Relaxed structures from a DFT study of the aqueous cleavage of the Si-O bond of Si(CH3)3-OH (a cluster model of a low-k organosilicate) by F⁻; 3 further explicit waters

They can include metastable forms and fragments. Learned potentials proposed many of the starting structures.

The reactants' complex (3 C, 1 F, 16 H, 4 O and 1 Si atoms, charge -1, singlet), relaxed in B3LYP-D4 in a continuum of water:
25
pbc="F F F"
C 0.347 1.383 0.682
Si 0.308 0.572 -1.002
C 1.844 0.981 -1.979
C -1.228 1.099 -1.927
O 0.318 -1.091 -0.819
F -1.385 -2.02 0.852
O -3.213 -0.208 1.22
O 2.34 -1.947 0.942
O 0.257 -1.925 2.85
H 1.241 1.077 1.249
H -0.543 1.11 1.272
H 0.364 2.482 0.585
H 2.752 0.662 -1.441
H 1.915 2.068 -2.151
H 1.834 0.481 -2.961
H -2.14 0.823 -1.372
H -1.278 0.624 -2.921
H -1.239 2.193 -2.071
H -0.377 -1.472 -0.201
H -2.504 -0.892 1.069
H -2.844 0.609 0.854
H 1.727 -1.957 1.71
H 1.748 -1.662 0.211
H 0.172 -1.042 3.239
H -0.416 -1.948 2.11

The products' complex (3 C, 1 F, 16 H, 4 O and 1 Si atoms, charge -1, singlet), relaxed in B3LYP-D4 in a continuum of water:
25
pbc="F F F"
C 0.357 -1.238 0.504
Si 1.307 0.31 0.883
C 3.029 0.292 0.195
C 1.242 0.777 2.677
O -0.254 0.844 -2.729
F 0.516 1.533 0.073
O -2.568 -0.1 -1.936
O -2.639 -2.588 -1.165
O -2.462 1.418 0.2
H 0.831 -2.1 1.002
H 0.338 -1.435 -0.58
H -0.682 -1.162 0.864
H 3.621 -0.5 0.686
H 3.537 1.254 0.369
H 3.022 0.09 -0.889
H 1.751 1.738 2.857
H 1.746 0.005 3.283
H 0.201 0.86 3.028
H 0.111 1.205 -1.906
H -1.16 0.478 -2.454
H -3.298 0.142 -2.523
H -1.867 -2.667 -0.586
H -2.624 -1.618 -1.478
H -2.537 0.838 -0.629
H -1.516 1.623 0.256

An intermediate (3 C, 1 F, 16 H, 4 O and 1 Si atoms, charge -1, singlet), relaxed in B3LYP-D4 in a continuum of water:
25
pbc="F F F"
C 1.488 -1.168 -0.249
Si 0.263 0.097 0.441
C -0.501 1.424 -0.668
C -0.04 0.113 2.305
O -1.202 -1.02 0.131
F 1.719 1.311 0.673
O -1.479 -1.629 -2.472
O 3.315 1.773 -1.363
O -3.544 0.009 0.934
H 1.545 -1.063 -1.347
H 2.506 -1.035 0.148
H 1.167 -2.202 -0.042
H -0.598 2.371 -0.11
H 0.166 1.629 -1.522
H -1.491 1.155 -1.063
H -0.987 0.638 2.523
H -0.159 -0.917 2.684
H 0.761 0.602 2.878
H -1.109 -1.871 0.584
H -0.587 -1.555 -2.841
H -1.367 -1.4 -1.506
H 3.41 0.925 -1.82
H 2.707 1.579 -0.603
H -2.666 -0.368 0.641
H -3.317 0.604 1.663
